Relaxed structures from a DFT study of interstitial H in amorphous In-Ga-Zn oxide (In:Ga:Zn = 3:2:1)

They can include metastable forms and reference structures, such as a clean host or a free molecule. Learned potentials proposed many of the starting structures, and made any amorphous part.

A periodic cell (Ga24HIn36O102Zn12, charge +1), relaxed in r2SCAN:
175
Lattice="12.9878 0 0 0 12.9878 0 0 0 12.9878" pbc="T T T"
O 10.202 11.474 0.09
O 0.668 11.8 0.099
In 0.273 4.393 0.167
O 9.007 9.185 0.424
Ga 10.293 0.321 0.482
O 0.672 2.407 0.809
O 12.331 9.472 0.763
In 2.712 11.942 0.829
Ga 0.454 8.049 0.946
O 2.974 5.858 0.952
Ga 4.243 4.486 1.072
O 5.489 0.624 1.176
In 7.42 1.448 1.208
O 10.571 6.767 1.346
O 5.684 5.559 1.448
O 0.161 6.241 1.441
O 6.603 8.132 1.419
O 7.57 3.568 1.482
O 11.597 4.016 1.558
In 8.643 7.511 1.643
In 5.951 10.164 1.599
Ga 12.505 11.206 1.55
Zn 9.321 10.547 1.776
O 9.525 1.409 1.863
O 11.735 12.977 1.891
O 3.983 10.826 2.026
In 11.91 2.101 2.244
O 7.615 11.322 2.175
In 2.103 2.445 2.3
Ga 11.589 5.656 2.376
O 1.605 8.322 2.357
O 4.055 3.234 2.467
O 2.802 0.431 2.584
In 1.983 6.327 2.808
O 10.947 10.668 2.776
O 0.899 10.979 2.824
Ga 7.314 4.455 3.048
In 5.557 7.137 2.988
In 4.845 0.662 3.133
O 1.507 4.327 3.086
O 7.63 6.279 3.22
O 8.933 8.47 3.507
O 6.956 1.264 3.648
O 0.562 1.717 3.597
O 5.371 9.242 3.641
Zn 9.038 1.771 3.733
Zn 10.857 12.386 3.692
Ga 0.92 9.33 3.834
O 3.873 6.347 3.928
O 12.38 8.137 3.942
Ga 3.879 10.487 3.864
In 1.328 12.71 4.003
Zn 4.098 4.336 4.116
In 7.45 12.013 4.12
O 10.99 2.381 4.228
O 8.64 3.711 4.203
O 11.2 5.505 4.173
O 5.365 11.876 4.244
In 10.69 9.192 4.262
O 6.028 4.256 4.408
O 2.693 9.153 4.612
O 9.233 12.964 4.557
Ga 8.205 7.28 4.784
Ga 10.367 4 4.854
O 12.382 12.608 4.886
Zn 1.174 4.391 4.97
O 1.244 6.374 5.02
O 2.928 11.721 5.007
O 4.595 1.388 5.125
H 8.214 4.777 5.431
Zn 12.335 6.802 5.355
O 6.406 7.546 5.397
Ga 6.098 9.392 5.397
O 7.628 10.367 5.429
In 6.488 2.421 5.507
O 0.348 10.089 5.541
In 12.463 1.674 5.614
O 2.954 3.712 5.607
O 10.527 10.658 5.691
In 2.909 7.379 5.771
Ga 3.058 1.903 5.924
O 8.072 5.621 5.936
O 1.512 0.929 5.959
O 9.357 7.909 6.12
O 12.958 3.658 6.225
Zn 4.627 12.231 6.223
Ga 12.122 11.339 6.257
Zn 9.216 0.27 6.499
In 5.992 5.706 6.535
O 4.888 10.169 6.505
O 8.248 1.979 6.581
In 2.078 10.528 6.598
O 10.259 3.95 6.736
O 11.076 0.652 6.899
O 3.977 6.054 6.933
In 9.034 9.847 6.972
O 5.673 3.625 7.077
O 11.552 6.373 7.071
Ga 11.909 4.6 7.393
O 2.558 8.689 7.406
O 5.884 0.104 7.467
In 9.454 6.243 7.547
In 3.584 4.141 7.702
O 0.219 11.679 7.737
O 3.277 1.91 7.783
O 8.799 11.878 7.8
O 3.096 11.942 7.873
Ga 8.879 2.958 8.025
In 1.609 0.432 8.059
Zn 4.368 9.638 8.244
O 0.021 1.782 8.389
O 7.393 9.581 8.386
O 10.668 9.991 8.395
O 8.538 4.664 8.628
O 6.15 6.225 8.636
Ga 11.346 0.951 8.662
In 5.236 1.68 8.733
In 6.796 11.658 8.68
O 2.017 4.215 9.093
O 7.249 2.361 9.233
O 12.121 4.432 9.207
O 9.389 7.521 9.183
Zn 1.825 8.446 9.219
O 10.075 2.126 9.334
Ga 0.536 3.227 9.398
O 0.219 7.428 9.419
Ga 9.762 11.368 9.399
In 11.383 8.386 9.526
O 4.676 3.659 9.556
In 6.698 4.422 9.645
Ga 12.977 11.361 9.647
O 3.902 8.47 9.712
O 5.079 10.88 9.676
O 11.284 12.429 9.705
Ga 5.085 7.088 9.82
Ga 8.049 8.616 9.824
O 1.639 10.316 9.809
In 3.214 11.965 10.191
O 8.11 12.386 10.25
O 1.158 12.879 10.174
O 4.518 0.663 10.412
Zn 12.947 5.91 10.517
O 9.118 9.993 10.686
O 6.532 8.03 10.803
O 12.229 10.06 10.8
In 8.088 1.459 10.935
In 3.143 4.306 10.9
O 4.001 6.184 11.044
O 0.224 2.761 11.132
In 11.001 3.048 11.183
In 4.855 9.645 11.432
O 10.989 7.618 11.524
O 6.477 5.031 11.62
O 9.01 3.264 11.689
O 1.441 5.359 11.711
Zn 1.219 10.027 11.777
O 11.553 4.993 11.879
O 3.179 10.836 12.013
In 0.615 0.876 12.158
In 8.16 11.281 12.163
O 6.618 2.288 12.26
In 10.792 9.549 12.313
O 11.407 1.292 12.358
In 4.646 1.48 12.367
Ga 2.946 7.004 12.441
O 1.492 8.154 12.397
Ga 10.322 6.24 12.524
O 2.714 0.678 12.649
O 3.786 3.406 12.644
O 6.258 10.677 12.592
O 8.48 0.337 12.715
Ga 7.711 4.147 12.69
In 6.208 6.843 12.687
O 4.461 8.087 12.785
O 8.49 6.009 12.933

A periodic cell (Ga24HIn36O102Zn12, charge +1), relaxed in HSE06:
175
Lattice="12.9878 0 0 0 12.9878 0 0 0 12.9878" pbc="T T T"
In 0.248 4.379 0.133
O 10.14 11.482 0.084
O 0.694 11.819 0.136
Ga 10.262 0.323 0.491
O 9.058 9.134 0.467
O 0.698 2.413 0.802
O 12.351 9.485 0.763
In 2.745 11.965 0.821
O 2.959 5.893 0.931
Ga 0.455 8.041 0.949
Ga 4.228 4.52 1.038
O 5.479 0.672 1.186
In 7.401 1.472 1.175
O 5.661 5.601 1.388
O 0.15 6.23 1.42
O 10.553 6.7 1.359
O 6.632 8.13 1.435
O 7.551 3.584 1.472
O 11.608 3.973 1.534
In 5.961 10.14 1.592
Ga 12.522 11.211 1.571
In 8.658 7.487 1.678
Zn 9.302 10.552 1.755
O 9.445 1.357 1.861
O 11.714 12.978 1.897
O 4.002 10.833 2.017
In 11.959 2.082 2.233
O 7.596 11.291 2.197
In 2.114 2.447 2.299
O 4.024 3.287 2.433
Ga 11.601 5.604 2.36
O 1.585 8.293 2.376
O 2.823 0.436 2.597
In 1.977 6.303 2.797
O 10.932 10.678 2.766
O 0.887 10.972 2.859
In 5.56 7.119 2.966
In 4.862 0.63 3.146
O 1.476 4.32 3.075
Ga 7.342 4.432 3.066
O 7.603 6.264 3.233
O 8.966 8.402 3.548
O 0.583 1.688 3.584
O 5.372 9.222 3.635
O 6.947 1.238 3.69
Zn 9.029 1.748 3.728
Zn 10.87 12.387 3.708
O 3.875 6.341 3.897
Ga 0.932 9.317 3.85
Ga 3.893 10.476 3.853
O 12.379 8.159 3.979
In 1.347 12.702 4.012
Zn 4.116 4.335 4.111
In 7.457 12.004 4.12
O 11.006 2.352 4.193
O 8.666 3.698 4.197
O 11.233 5.458 4.155
In 10.693 9.208 4.232
O 5.377 11.856 4.247
O 6.04 4.21 4.387
O 2.712 9.14 4.607
O 9.234 12.943 4.567
Ga 10.39 3.966 4.846
Ga 8.188 7.26 4.818
O 12.398 12.591 4.906
Zn 1.186 4.387 4.97
O 1.253 6.37 5.017
O 2.942 11.707 4.997
O 4.592 1.372 5.126
Zn 12.333 6.778 5.34
O 6.394 7.539 5.417
Ga 6.1 9.385 5.387
O 7.63 10.358 5.423
In 6.472 2.412 5.517
H 8.214 4.769 5.451
In 12.466 1.659 5.598
O 2.959 3.695 5.597
O 0.401 10.078 5.569
O 10.565 10.611 5.708
In 2.911 7.367 5.76
Ga 3.062 1.894 5.928
O 8.062 5.607 5.948
O 1.516 0.926 5.956
O 12.933 3.644 6.187
O 9.288 7.9 6.185
Zn 4.65 12.227 6.217
Ga 12.159 11.301 6.257
Zn 9.221 0.289 6.502
O 4.898 10.165 6.503
O 8.219 1.98 6.597
In 5.99 5.716 6.562
In 2.134 10.512 6.584
O 10.259 3.904 6.724
O 11.066 0.724 6.895
O 3.969 6.032 6.9
O 11.516 6.336 7.04
In 9.034 9.853 6.971
O 5.661 3.644 7.058
Ga 11.896 4.575 7.372
O 2.582 8.677 7.399
O 5.866 0.106 7.497
In 9.446 6.264 7.575
In 3.587 4.131 7.693
O 3.281 1.899 7.779
O 0.197 11.692 7.755
O 8.806 11.877 7.791
O 3.074 11.933 7.878
In 1.597 0.421 8.049
Ga 8.897 2.974 8.005
Zn 4.399 9.641 8.251
O 0.039 1.777 8.397
O 7.406 9.604 8.402
O 10.646 9.982 8.415
O 8.525 4.672 8.608
O 6.119 6.228 8.647
Ga 11.352 0.975 8.656
In 6.807 11.67 8.673
In 5.215 1.68 8.756
O 2.028 4.184 9.085
O 7.222 2.377 9.232
O 12.15 4.439 9.173
O 9.395 7.522 9.223
Zn 1.812 8.466 9.197
O 10.08 2.151 9.334
Ga 0.535 3.223 9.409
O 0.193 7.457 9.419
Ga 9.766 11.377 9.388
O 4.668 3.677 9.546
In 6.689 4.426 9.629
In 11.373 8.412 9.566
O 3.927 8.492 9.723
O 5.087 10.908 9.675
Ga 12.97 11.377 9.656
O 11.273 12.449 9.691
Ga 8.065 8.639 9.832
O 1.625 10.321 9.827
Ga 5.096 7.105 9.853
In 3.208 11.969 10.18
O 8.095 12.416 10.225
O 1.163 12.878 10.184
O 4.489 0.676 10.425
Zn 12.938 5.898 10.472
O 9.112 10.023 10.7
O 6.551 8.043 10.804
O 12.211 10.091 10.819
In 8.054 1.486 10.921
In 3.138 4.353 10.885
O 0.165 2.723 11.119
O 3.983 6.224 11.067
In 10.973 3.022 11.217
In 4.876 9.686 11.42
O 6.494 5.062 11.589
O 10.992 7.638 11.552
O 8.987 3.261 11.694
O 1.387 5.294 11.666
Zn 1.225 10.04 11.787
O 11.509 4.979 11.866
O 3.2 10.865 12.007
In 8.146 11.336 12.121
In 0.621 0.879 12.167
O 6.592 2.302 12.25
In 10.789 9.563 12.338
O 11.402 1.293 12.405
In 4.625 1.513 12.367
O 1.522 8.171 12.422
Ga 10.314 6.247 12.523
Ga 3.012 7.086 12.48
O 3.791 3.44 12.608
O 6.291 10.669 12.596
O 8.463 0.368 12.677
O 2.713 0.702 12.673
Ga 7.696 4.168 12.681
In 6.264 6.872 12.682
O 4.526 8.14 12.784
O 8.477 6.025 12.931

A periodic cell (Ga24HIn36O102Zn12, charge -1), relaxed in r2SCAN:
175
Lattice="12.9878 0 0 0 12.9878 0 0 0 12.9878" pbc="T T T"
O 0.663 11.784 0.128
In 0.244 4.407 0.198
O 10.222 11.437 0.161
O 8.994 9.201 0.396
Ga 10.288 0.27 0.53
O 0.666 2.41 0.815
O 12.341 9.454 0.785
In 2.715 11.885 0.821
O 2.895 5.769 0.889
Ga 0.454 8.025 0.97
Ga 4.248 4.485 1.061
O 5.473 0.557 1.171
In 7.405 1.424 1.232
O 10.564 6.749 1.31
O 7.545 3.545 1.448
O 5.689 5.566 1.355
O 6.583 8.129 1.382
O 0.138 6.232 1.501
O 11.584 4.017 1.575
In 8.624 7.496 1.571
In 5.927 10.151 1.59
Ga 12.504 11.187 1.591
O 9.579 1.451 1.834
Zn 9.339 10.445 1.861
O 11.742 12.958 1.95
O 3.971 10.825 2.069
O 7.626 11.262 2.188
In 11.875 2.105 2.289
In 2.095 2.467 2.307
Ga 11.528 5.651 2.41
O 1.627 8.326 2.355
O 4.055 3.232 2.455
O 2.787 0.441 2.569
In 2.015 6.334 2.808
O 10.984 10.625 2.822
O 0.918 10.965 2.848
Ga 7.359 4.449 3.014
In 5.625 7.109 2.975
In 4.831 0.626 3.128
O 1.517 4.336 3.131
O 7.724 6.247 3.121
O 9.056 8.446 3.423
O 6.964 1.211 3.55
O 0.552 1.74 3.597
O 5.366 9.24 3.634
Zn 9.119 1.715 3.696
O 3.896 6.303 3.772
Zn 10.87 12.324 3.755
Ga 0.943 9.305 3.868
Ga 3.863 10.433 3.907
O 12.421 8.1 3.959
In 1.338 12.728 3.998
O 8.536 3.521 4.143
Zn 4.118 4.351 4.087
In 7.433 12.027 4.103
O 11.056 5.518 4.196
O 10.976 2.492 4.285
O 5.35 11.879 4.292
O 6.045 4.352 4.358
In 10.749 9.177 4.368
O 9.232 12.962 4.557
Ga 8.411 7.224 4.72
O 2.678 9.111 4.68
Ga 10.107 4.067 4.95
O 12.417 12.664 4.891
O 4.668 1.526 5.028
Zn 1.223 4.405 5.014
O 2.923 11.714 5.016
O 1.309 6.381 5.081
O 6.627 7.576 5.24
Zn 12.359 6.746 5.342
In 6.592 2.526 5.405
Ga 6.17 9.364 5.358
O 7.653 10.413 5.43
O 0.277 10.124 5.54
In 12.455 1.725 5.615
O 3.028 3.785 5.657
O 10.524 10.774 5.67
O 1.566 0.989 5.939
Ga 3.135 1.936 5.88
O 8.352 5.678 5.855
In 2.944 7.296 5.995
O 9.57 8.057 6.023
H 4.625 6.57 6.086
O 0.067 3.647 6.287
Ga 12.097 11.445 6.3
Zn 4.649 12.14 6.275
In 6.274 5.69 6.399
Zn 9.195 0.284 6.501
O 4.949 10.093 6.497
O 8.228 1.976 6.609
In 2.013 10.556 6.588
O 10.307 3.808 6.804
O 11.092 0.544 6.883
O 5.713 3.715 7.011
O 11.564 6.32 7.045
In 9.07 9.903 6.964
Ga 11.925 4.56 7.39
O 2.53 8.77 7.435
O 5.909 0.045 7.484
In 9.476 6.312 7.498
O 3.414 1.84 7.713
O 0.261 11.71 7.746
In 3.612 4.093 7.754
O 8.824 11.913 7.842
O 3.127 6.1 7.95
O 3.117 11.915 7.868
In 1.681 0.47 8.05
Ga 8.873 2.984 8.047
Zn 4.344 9.641 8.237
O 12.979 1.722 8.347
O 7.477 9.593 8.399
O 10.727 10.038 8.376
O 5.956 6.24 8.519
Ga 11.323 0.926 8.642
O 8.494 4.718 8.58
In 5.305 1.638 8.745
In 6.816 11.62 8.711
O 9.42 7.558 9.146
O 7.279 2.382 9.247
O 2.095 3.717 9.204
O 12.171 4.436 9.197
Ga 4.313 6.736 9.241
Zn 1.78 8.452 9.217
O 10.088 2.123 9.334
Ga 0.453 3.119 9.438
O 0.189 7.43 9.425
Ga 9.791 11.375 9.423
In 11.385 8.426 9.537
O 4.726 3.596 9.564
In 6.653 4.511 9.575
O 3.853 8.446 9.698
O 5.081 10.835 9.667
Ga 0.019 11.389 9.66
O 11.306 12.438 9.733
O 1.638 10.325 9.816
Ga 8.088 8.632 9.868
In 3.234 11.923 10.229
O 1.198 12.896 10.169
O 8.091 12.358 10.297
O 4.555 0.614 10.413
Zn 12.924 5.878 10.487
O 9.213 10.024 10.695
O 12.258 10.073 10.819
In 3.111 4.155 10.937
O 3.862 6.078 10.935
In 8.048 1.416 10.961
O 6.728 8.201 10.99
O 0.117 2.676 11.16
In 10.965 2.972 11.259
In 4.94 9.508 11.362
O 10.979 7.618 11.519
O 6.459 4.991 11.578
O 8.985 3.203 11.713
O 1.377 5.274 11.675
Zn 1.255 9.964 11.77
O 11.522 4.954 11.87
O 3.204 10.745 12.02
In 0.6 0.839 12.195
In 8.157 11.208 12.223
O 6.598 2.24 12.276
In 10.819 9.55 12.328
O 11.393 1.215 12.399
In 4.649 1.411 12.378
Ga 2.905 6.919 12.373
O 1.451 8.085 12.39
Ga 10.316 6.217 12.496
O 2.712 0.607 12.616
In 6.198 6.84 12.557
O 6.202 10.711 12.595
O 3.79 3.33 12.68
Ga 7.678 4.13 12.666
O 4.415 7.988 12.717
O 8.465 0.283 12.765
O 8.493 5.97 12.879

A periodic cell (Ga24HIn36O102Zn12, charge -1), relaxed in HSE06:
175
Lattice="12.9878 0 0 0 12.9878 0 0 0 12.9878" pbc="T T T"
O 10.161 11.438 0.143
In 0.213 4.381 0.166
O 0.69 11.785 0.163
O 9.034 9.152 0.418
Ga 10.261 0.264 0.535
O 0.682 2.406 0.811
O 12.352 9.458 0.778
In 2.749 11.902 0.814
O 2.886 5.797 0.863
Ga 4.234 4.508 1.036
Ga 0.452 8.015 0.973
O 5.475 0.602 1.187
In 7.401 1.453 1.221
O 5.671 5.596 1.271
O 10.54 6.686 1.323
O 6.6 8.137 1.372
O 7.532 3.565 1.452
O 0.128 6.216 1.473
O 11.597 3.97 1.562
In 8.626 7.475 1.592
In 5.944 10.144 1.587
Ga 12.52 11.175 1.619
O 9.536 1.42 1.835
Zn 9.331 10.445 1.835
O 11.72 12.935 1.955
O 3.984 10.822 2.056
O 7.621 11.247 2.202
In 11.901 2.067 2.272
In 2.097 2.462 2.307
O 4.027 3.263 2.427
Ga 11.545 5.603 2.389
O 1.599 8.29 2.379
O 2.81 0.443 2.589
In 2.014 6.304 2.792
O 10.967 10.61 2.822
In 5.608 7.1 2.908
O 0.906 10.949 2.888
Ga 7.395 4.435 3.045
In 4.848 0.616 3.141
O 1.495 4.326 3.127
O 7.662 6.251 3.137
O 9.039 8.406 3.442
O 6.966 1.212 3.58
O 0.567 1.7 3.58
O 5.373 9.231 3.621
Zn 9.11 1.704 3.697
O 3.913 6.271 3.692
Zn 10.886 12.298 3.787
Ga 0.95 9.287 3.894
Ga 3.872 10.42 3.891
O 12.41 8.126 4.004
In 1.36 12.715 4.005
O 8.607 3.541 4.127
Zn 4.142 4.343 4.082
In 7.446 12.028 4.096
O 11.125 5.47 4.18
O 11.007 2.437 4.255
O 5.369 11.872 4.282
O 6.066 4.286 4.352
In 10.715 9.16 4.357
O 9.236 12.948 4.563
O 2.699 9.095 4.675
Ga 8.355 7.237 4.754
Ga 10.191 4.019 4.92
O 12.445 12.632 4.918
O 4.667 1.499 5.046
Zn 1.24 4.402 5.019
O 2.943 11.702 5.007
O 1.323 6.378 5.086
Zn 12.365 6.733 5.339
O 6.594 7.6 5.301
Ga 6.164 9.383 5.348
In 6.569 2.513 5.437
O 7.653 10.424 5.428
In 12.473 1.699 5.603
O 0.342 10.098 5.585
O 3.037 3.773 5.658
O 10.562 10.745 5.677
O 1.577 0.984 5.942
Ga 3.141 1.934 5.896
O 8.297 5.712 5.891
H 4.566 6.496 6.004
In 2.924 7.295 6.021
O 9.548 8.068 6.03
O 0.038 3.635 6.25
Ga 12.147 11.382 6.299
Zn 4.681 12.152 6.262
In 6.248 5.71 6.423
Zn 9.209 0.303 6.501
O 4.949 10.114 6.495
O 8.207 1.983 6.618
In 2.074 10.557 6.587
O 10.3 3.81 6.781
O 11.085 0.628 6.877
O 5.688 3.741 7.004
O 11.542 6.3 7.031
In 9.073 9.915 6.958
Ga 11.917 4.546 7.375
O 2.553 8.774 7.441
O 5.895 0.055 7.519
In 9.469 6.317 7.495
O 3.41 1.837 7.724
In 3.609 4.091 7.761
O 0.251 11.717 7.764
O 8.837 11.919 7.839
O 3.1 11.922 7.884
Ga 8.877 2.994 8.039
O 3.132 6.094 7.955
In 1.67 0.466 8.051
Zn 4.383 9.645 8.245
O 0.013 1.721 8.365
O 7.488 9.622 8.397
O 10.718 10.029 8.382
O 5.936 6.243 8.521
Ga 11.33 0.952 8.636
O 8.49 4.719 8.574
In 6.832 11.639 8.709
In 5.278 1.638 8.78
O 9.422 7.567 9.14
O 7.255 2.389 9.248
O 2.101 3.698 9.213
O 12.202 4.443 9.168
Ga 4.301 6.743 9.249
Zn 1.773 8.477 9.214
O 10.097 2.151 9.33
O 0.172 7.458 9.43
Ga 9.804 11.379 9.408
Ga 0.454 3.121 9.456
O 4.719 3.611 9.563
In 6.647 4.511 9.555
In 11.374 8.439 9.555
O 3.875 8.46 9.697
O 5.094 10.857 9.668
Ga 0.014 11.402 9.67
O 11.299 12.457 9.717
O 1.627 10.333 9.844
Ga 8.101 8.654 9.856
In 3.233 11.923 10.221
O 1.202 12.892 10.187
O 8.072 12.391 10.285
O 4.53 0.623 10.439
Zn 12.919 5.875 10.456
O 9.204 10.052 10.693
O 12.233 10.094 10.825
In 3.095 4.187 10.934
O 3.822 6.106 10.94
In 8.007 1.439 10.963
O 6.742 8.226 10.975
O 0.067 2.642 11.154
In 10.935 2.946 11.286
In 4.967 9.536 11.352
O 6.484 5.018 11.54
O 10.967 7.626 11.527
O 1.326 5.216 11.647
O 8.963 3.194 11.727
Zn 1.258 9.988 11.794
O 11.477 4.935 11.862
O 3.23 10.774 12.015
In 0.605 0.837 12.207
In 8.149 11.253 12.185
O 6.575 2.259 12.282
In 10.812 9.553 12.338
O 11.392 1.21 12.44
In 4.632 1.438 12.392
Ga 2.953 6.982 12.397
O 1.476 8.104 12.412
Ga 10.302 6.218 12.493
In 6.24 6.862 12.528
O 6.232 10.708 12.601
O 8.444 0.309 12.747
O 2.709 0.632 12.652
O 3.79 3.355 12.653
Ga 7.659 4.145 12.665
O 4.464 8.024 12.701
O 8.477 5.985 12.879

A periodic cell (Ga24HIn36O102Zn12, charge +1), relaxed in r2SCAN:
175
Lattice="12.9878 0 0 0 12.9878 0 0 0 12.9878" pbc="T T T"
O 10.222 11.46 0.109
O 0.658 11.828 0.129
In 0.321 4.436 0.188
O 8.983 9.2 0.406
Ga 10.311 0.305 0.467
O 0.674 2.439 0.811
O 12.322 9.485 0.773
In 2.7 11.944 0.806
O 2.915 5.801 0.943
Ga 0.435 8.061 0.966
Ga 4.226 4.464 1.072
O 5.471 0.616 1.152
In 7.394 1.455 1.157
O 10.604 6.827 1.338
O 6.588 8.105 1.41
O 7.535 3.563 1.48
O 5.641 5.563 1.458
O 0.154 6.249 1.476
O 11.596 4.052 1.55
In 8.639 7.506 1.624
In 5.931 10.138 1.592
Ga 12.492 11.211 1.566
O 9.56 1.486 1.766
Zn 9.322 10.511 1.807
O 11.71 12.978 1.918
O 3.969 10.848 2.016
In 11.872 2.132 2.238
O 7.604 11.306 2.156
In 2.074 2.456 2.329
Ga 11.551 5.676 2.396
O 1.581 8.335 2.377
O 4.037 3.22 2.469
O 2.759 0.433 2.568
In 1.975 6.341 2.812
O 10.931 10.641 2.816
O 0.853 10.976 2.872
In 5.609 7.122 3.042
In 4.806 0.633 3.101
O 1.526 4.337 3.14
Ga 7.314 4.434 3.073
O 7.693 6.229 3.179
O 8.895 8.464 3.487
O 6.926 1.231 3.617
O 0.51 1.72 3.588
Zn 9.081 1.728 3.599
O 5.356 9.261 3.612
Zn 10.885 12.357 3.711
O 3.854 6.377 3.904
Ga 0.884 9.318 3.862
Ga 3.855 10.485 3.85
O 12.333 8.152 3.983
In 1.305 12.722 4.014
Zn 4.04 4.37 4.094
In 7.422 12.018 4.091
O 10.946 2.481 4.237
O 8.514 3.509 4.221
O 11.058 5.543 4.178
O 5.344 11.873 4.242
In 10.62 9.187 4.341
O 5.972 4.331 4.39
O 9.226 12.98 4.515
O 2.68 9.158 4.623
Ga 8.27 7.209 4.792
Ga 10.165 4.081 4.881
O 12.37 12.628 4.937
Zn 1.171 4.428 5.021
O 1.232 6.402 5.045
O 2.916 11.727 4.996
O 4.576 1.402 5.079
O 6.422 7.547 5.286
In 6.454 2.467 5.377
Zn 12.302 6.798 5.37
Ga 6.121 9.393 5.354
O 7.629 10.41 5.444
In 12.431 1.731 5.589
O 2.959 3.731 5.621
O 0.352 10.056 5.594
O 10.5 10.761 5.726
In 2.959 7.354 5.756
O 1.501 0.963 5.94
Ga 3.056 1.917 5.913
H 8.938 2.309 5.985
O 8.187 5.695 5.958
O 9.483 8.024 6.037
Zn 4.64 12.218 6.218
O 12.98 3.666 6.272
Ga 12.152 11.312 6.273
Zn 9.368 12.974 6.434
In 6.146 5.647 6.483
O 4.9 10.142 6.485
O 8.299 1.942 6.614
In 2.126 10.496 6.58
O 10.238 3.815 6.767
O 11.028 0.79 6.914
O 4.107 6.027 6.86
O 5.739 3.538 7.049
In 9.023 9.837 7.008
O 11.493 6.319 7.06
O 5.919 0.091 7.447
Ga 11.861 4.561 7.403
O 2.598 8.653 7.394
In 9.402 6.287 7.538
In 3.649 4.156 7.68
O 0.204 11.72 7.75
O 3.299 1.913 7.766
O 3.105 11.942 7.842
O 8.788 11.858 7.845
In 1.621 0.435 8.032
Ga 8.945 2.981 8.164
Zn 4.409 9.584 8.226
O 0.045 1.778 8.406
O 7.373 9.572 8.405
O 10.682 10.005 8.405
O 6.182 6.187 8.635
Ga 11.377 0.953 8.679
In 5.273 1.69 8.681
O 8.605 4.685 8.729
In 6.778 11.653 8.71
O 2.063 4.213 9.077
O 7.322 2.352 9.211
O 12.135 4.42 9.214
O 9.385 7.564 9.161
Zn 1.832 8.431 9.187
O 10.115 2.11 9.413
Ga 0.569 3.235 9.388
O 0.219 7.424 9.394
Ga 9.766 11.363 9.436
O 4.728 3.654 9.534
In 11.391 8.394 9.523
Ga 0.001 11.365 9.644
In 6.74 4.421 9.688
O 3.912 8.427 9.698
O 5.06 10.848 9.668
O 11.287 12.428 9.711
Ga 5.111 7.058 9.806
O 1.644 10.299 9.769
Ga 8.037 8.615 9.85
In 3.217 11.96 10.165
O 1.172 12.869 10.166
O 8.106 12.362 10.274
O 4.544 0.651 10.356
Zn 12.958 5.907 10.497
O 9.122 9.985 10.699
O 6.524 8.011 10.82
O 12.249 10.066 10.809
In 8.117 1.433 10.946
In 3.176 4.289 10.881
O 0.268 2.776 11.131
O 4.056 6.156 11.067
In 11.043 3.054 11.226
In 4.819 9.615 11.43
O 10.996 7.629 11.51
O 9.039 3.235 11.731
O 6.512 5.017 11.661
O 1.479 5.391 11.688
Zn 1.222 9.991 11.743
O 11.604 5.009 11.884
O 3.149 10.823 11.991
In 0.634 0.887 12.153
O 6.617 2.24 12.213
In 8.151 11.24 12.205
In 4.651 1.46 12.321
In 10.798 9.55 12.317
O 11.437 1.276 12.355
Ga 2.891 6.951 12.423
O 1.456 8.136 12.405
Ga 10.372 6.25 12.533
O 2.727 0.663 12.605
O 3.804 3.39 12.624
O 6.229 10.651 12.583
O 8.484 0.299 12.729
Ga 7.791 4.192 12.72
In 6.116 6.82 12.704
O 4.389 8.074 12.792
O 8.557 5.987 12.939
